Relaxed surfaces of CaRhSi2 (Cmcm)

Miller indices refer to the conventional cell with roughly a = 4.3 Å, b = 17.4 Å, c = 3.9 Å. A slab's termination, or an adsorbate's site, needn't be the most stable one. Unless it was free, the lattice is the bulk crystal's, which may come from another functional.

A (110) slab (6 Ca, 6 Rh and 12 Si atoms), relaxed in r2SCAN:
24
Lattice="3.9249 0 0 0 8.8756 0 0 0 26.6557" pbc="T T F"
Ca 0.981 7.038 7.733
Si 2.944 4.785 8.316
Rh 0.981 3.588 8.479
Si 0.981 1.222 8.752
Si 2.944 8.824 9.233
Rh 2.944 6.542 9.982
Si 0.981 5.177 10.275
Ca 2.944 2.753 10.756
Ca 0.981 8.227 11.661
Si 2.944 5.787 12.28
Rh 0.981 4.512 12.603
Si 0.981 2.219 13.146
Si 2.944 0.9 13.509
Rh 2.944 7.483 14.053
Si 0.981 6.208 14.375
Ca 2.944 3.768 14.995
Ca 0.981 0.366 15.9
Si 2.944 6.818 16.381
Rh 0.981 5.453 16.674
Si 0.981 3.171 17.423
Si 2.944 1.898 17.903
Rh 2.944 8.407 18.176
Si 0.981 7.211 18.34
Ca 2.944 4.957 18.922

A (100) slab (10 Ca, 10 Rh and 20 Si atoms), relaxed in r2SCAN:
40
Lattice="3.9249 0 0 0 17.2234 0 0 0 23.6127" pbc="T T F"
Si 0.981 7.955 7.413
Si 2.944 9.268 7.413
Rh 0.981 5.567 7.51
Rh 2.944 11.656 7.51
Ca 0.981 2.026 7.593
Ca 2.944 15.198 7.593
Si 2.944 4.358 7.674
Si 0.981 12.865 7.674
Si 2.944 0.69 9.54
Si 0.981 16.534 9.54
Si 0.981 4.465 9.634
Ca 2.944 6.86 9.611
Ca 0.981 10.363 9.611
Si 2.944 12.758 9.634
Rh 2.944 3.062 9.722
Rh 0.981 14.161 9.722
Ca 0.981 1.764 11.806
Si 2.944 4.276 11.806
Rh 0.981 5.575 11.806
Si 0.981 7.927 11.806
Si 2.944 9.296 11.806
Rh 2.944 11.648 11.806
Si 0.981 12.948 11.806
Ca 2.944 15.459 11.806
Rh 2.944 3.062 13.891
Rh 0.981 14.161 13.891
Si 0.981 4.465 13.979
Ca 2.944 6.86 14.002
Ca 0.981 10.363 14.002
Si 2.944 12.758 13.979
Si 2.944 0.69 14.072
Si 0.981 16.534 14.072
Si 2.944 4.358 15.939
Si 0.981 12.865 15.939
Ca 0.981 2.026 16.02
Ca 2.944 15.198 16.02
Rh 0.981 5.567 16.103
Rh 2.944 11.656 16.103
Si 0.981 7.955 16.199
Si 2.944 9.268 16.199

A (131) slab (8 Ca, 8 Rh and 16 Si atoms), relaxed in r2SCAN:
32
Lattice="5.8192 0 0 1.0613 9.6465 0 0 0 24.2402" pbc="T T F"
Si 6.313 8.671 7.852
Rh 5.205 4.424 7.973
Ca 2.181 5.835 8.1
Ca 3.428 9.618 8.224
Si 1.129 2.951 8.375
Si 3.507 2.951 8.354
Si 5.054 6.771 8.519
Rh 5.209 1.301 8.635
Si 0.895 1.455 10.444
Si 3.661 7.443 10.439
Rh 2.474 3.19 10.498
Ca 5.388 4.469 10.735
Si 4.17 1.554 10.832
Ca 6.532 8.327 10.846
Si 2.544 5.444 11.233
Rh 2.491 0.023 11.578
Rh 5.963 1.789 12.662
Si 1.153 6.015 13.007
Si 4.284 0.258 13.408
Ca 2.984 3.132 13.394
Ca 4.128 6.99 13.505
Rh 1.223 8.268 13.742
Si 1.741 0.357 13.796
Si 5.855 4.016 13.801
Rh 3.245 0.511 15.605
Si 4.462 4.687 15.721
Si 2.568 8.507 15.865
Si 6.009 8.507 15.886
Ca 0.268 1.841 16.016
Ca 1.516 5.624 16.14
Rh 4.311 7.035 16.268
Si 3.203 2.787 16.388

A (001) slab (6 Ca, 6 Rh and 12 Si atoms), relaxed in r2SCAN:
24
Lattice="4.2963 0 0 2.1482 8.6117 0 0 0 24.8323" pbc="T T F"
Rh 4.3 5.502 7.443
Ca 4.297 1.758 7.456
Si 2.152 4.442 7.516
Si 4.298 7.906 7.492
Si 2.148 0.591 9.425
Rh 2.148 3.026 9.427
Si 4.296 4.336 9.428
Ca 2.149 6.845 9.445
Si 2.151 4.396 11.338
Ca 4.296 1.789 11.418
Si 4.297 7.928 11.443
Rh 4.299 5.534 11.497
Rh 2.145 3.078 13.336
Si 2.148 0.684 13.39
Ca 2.149 6.823 13.414
Si 4.293 4.215 13.494
Ca 4.295 1.767 15.388
Si 2.149 4.276 15.405
Rh 4.297 5.586 15.405
Si 4.296 8.021 15.407
Si 2.146 0.706 17.34
Si 4.293 4.17 17.316
Rh 2.145 3.109 17.39
Ca 2.148 6.853 17.377
